Relaxed structures: P21/c XeF4(10-2) on Pnma LaScO3(100)

1 cell of XeF4(10-2) on 1 of LaScO3(100), with [010] along [001]; the film is strained by +0.5% and −1.2% in the plane and +0.0% along its normal. The learned potential PET-MAD placed the film on the substrate, for up to three pairs of terminations. DFT then relaxed up to 6 Å on each side of the interface, with the rest of the substrate held and the rest of the film rigid, and the same atoms of each slab alone.

The interface (48 F, 14 La, 42 O, 14 Sc and 12 Xe atoms), relaxed in r2SCAN+rVV10:
130
Lattice="5.6724 0 0 0 8.0829 0 0 0 56" pbc="T T F"
O 3.719 0.116 7.443
O 3.719 3.926 7.44
O 0.506 2.023 8.074
La 2.951 6.065 8.159
Sc 5.505 0.099 8.38
Sc 5.503 3.946 8.379
La 2.805 2.026 8.471
O 5.271 6.064 8.459
O 1.635 4.442 9.476
O 1.635 7.681 9.477
O 4.559 0.4 10.094
O 4.556 3.637 10.093
La 0.1 6.063 10.92
O 2.276 2.022 10.993
Sc 2.808 0.011 11.183
Sc 2.808 4.032 11.184
O 3.377 6.063 11.314
La 5.62 2.022 11.495
O 1.157 4.469 12.38
O 1.157 7.655 12.38
O 3.993 0.427 12.912
O 3.993 3.614 12.912
La 2.774 6.062 13.839
O 0.564 2.021 13.905
Sc 0 0 14.093
Sc 0 4.041 14.093
La 2.898 2.021 14.347
O 5.108 6.062 14.281
O 1.679 4.469 15.273
O 1.679 7.655 15.273
O 4.516 0.427 15.806
O 4.516 3.614 15.806
La 0.062 6.062 16.732
O 2.272 2.021 16.798
Sc 2.836 0 16.986
Sc 2.836 4.041 16.986
La 5.61 2.021 17.24
O 3.4 6.062 17.174
O 1.157 4.469 18.166
O 1.157 7.655 18.166
O 3.993 0.427 18.699
O 3.993 3.614 18.699
La 2.774 6.062 19.625
O 0.564 2.021 19.691
Sc 0 0 19.879
Sc 0 4.041 19.879
La 2.898 2.021 20.133
O 5.108 6.062 20.067
O 1.679 4.469 21.059
O 1.679 7.655 21.059
O 4.47 0.42 21.526
O 4.488 3.632 21.54
O 2.325 2.03 22.512
La 0.038 6.069 22.562
O 3.362 6.07 22.744
Sc 2.848 4.08 22.847
Sc 2.84 8.056 22.835
La 5.622 2.017 23.017
O 0.996 7.872 23.722
O 1.071 4.332 23.839
O 4.063 0.585 24.393
O 4.062 3.469 24.399
O 0.616 2.068 25.409
Sc 0.001 4.129 25.549
O 5.144 6.092 25.567
Sc 0.152 8.027 25.593
La 2.913 1.949 26.097
O 1.893 7.934 26.537
F 4.272 3.868 27.042
F 4.495 0.297 27.123
O 1.475 4.201 27.157
La 3.276 6.189 27.156
F 3.123 2.145 28.583
F 0.386 2.21 28.657
Xe 0.865 4.073 29.03
F 4.394 6.107 28.988
F 1.543 6.008 29.136
Xe 3.298 0.718 30.069
F 0.212 3.67 30.912
F 0.485 0.065 31.185
F 3.084 4.137 31.203
F 3.384 7.504 31.542
F 1.23 5.919 32.641
F 2.35 1.965 32.733
Xe 3.252 3.671 33.099
Xe 0.403 7.635 33.076
F 5.241 1.294 33.466
F 4.122 5.377 33.518
F 0.548 3.783 34.578
F 3.149 7.821 34.579
F 3.388 3.067 34.97
F 0.315 7.113 34.97
F 1.288 1.407 35.95
F 2.42 5.448 35.962
Xe 0.426 3.116 36.432
Xe 3.271 7.169 36.437
F 4.122 0.801 36.912
F 5.241 4.831 36.912
F 3.149 3.174 37.902
F 0.548 7.219 37.901
F 0.315 2.466 38.293
F 3.388 6.502 38.294
F 2.42 0.801 39.285
F 1.288 4.843 39.273
Xe 3.271 2.522 39.761
Xe 0.426 6.552 39.755
F 5.241 0.184 40.235
F 4.122 4.237 40.235
F 0.548 2.572 41.225
F 3.149 6.61 41.226
F 3.388 1.855 41.617
F 0.315 5.902 41.617
F 1.208 0.302 42.715
F 2.494 4.334 42.737
Xe 0.43 2.069 43.138
Xe 3.253 6.115 43.141
F 5.328 3.832 43.562
F 4.022 7.878 43.569
F 3.191 2.225 44.666
F 0.49 6.299 44.663
F 0.343 1.587 45.067
F 3.351 5.647 45.073
F 1.177 4.067 46.195
F 2.526 0.007 46.261
Xe 3.252 1.814 46.606
Xe 0.43 5.852 46.596
F 4.007 3.605 46.992
F 5.345 7.635 47.008
F 3.29 1.399 48.516
F 0.424 5.391 48.496

The strained slab of P21/c XeF4(10-2) alone (48 F and 12 Xe atoms), relaxed in r2SCAN+rVV10:
60
Lattice="5.6724 0 0 0 8.0829 0 0 0 34.56" pbc="T T F"
F 3.207 0.495 6.906
F 0.46 4.559 6.916
F 1.109 2.276 8.315
F 2.58 6.308 8.329
Xe 3.277 0.003 8.782
Xe 0.413 4.05 8.788
F 3.963 1.795 9.209
F 5.401 5.838 9.236
F 0.523 0.234 10.37
F 3.184 4.269 10.371
F 0.346 3.53 10.691
F 3.363 7.581 10.689
F 2.497 1.994 11.825
F 1.225 6.037 11.816
Xe 3.293 3.729 12.261
Xe 0.433 7.772 12.259
F 5.313 1.426 12.714
F 4.087 5.468 12.704
F 0.567 3.905 13.756
F 3.168 7.943 13.757
F 3.407 3.188 14.148
F 0.334 7.235 14.148
F 1.307 1.529 15.128
F 2.439 5.57 15.14
Xe 0.445 3.238 15.61
Xe 3.29 7.291 15.616
F 4.141 0.923 16.09
F 5.26 4.953 16.09
F 3.168 3.296 17.081
F 0.567 7.341 17.08
F 0.334 2.588 17.472
F 3.407 6.624 17.472
F 2.439 0.923 18.464
F 1.307 4.965 18.452
Xe 3.29 2.644 18.939
Xe 0.445 6.674 18.934
F 5.26 0.306 19.414
F 4.141 4.359 19.414
F 0.567 2.694 20.403
F 3.168 6.732 20.404
F 3.407 1.977 20.795
F 0.334 6.024 20.795
F 1.227 0.424 21.893
F 2.513 4.456 21.915
Xe 0.449 2.191 22.316
Xe 3.273 6.237 22.319
F 5.347 3.954 22.741
F 4.042 8 22.748
F 3.21 2.347 23.844
F 0.509 6.421 23.841
F 0.362 1.709 24.245
F 3.37 5.769 24.251
F 2.545 0.129 25.439
F 1.196 4.189 25.373
Xe 3.271 1.936 25.785
Xe 0.45 5.974 25.774
F 4.026 3.727 26.17
F 5.364 7.757 26.186
F 3.309 1.521 27.694
F 0.443 5.513 27.674
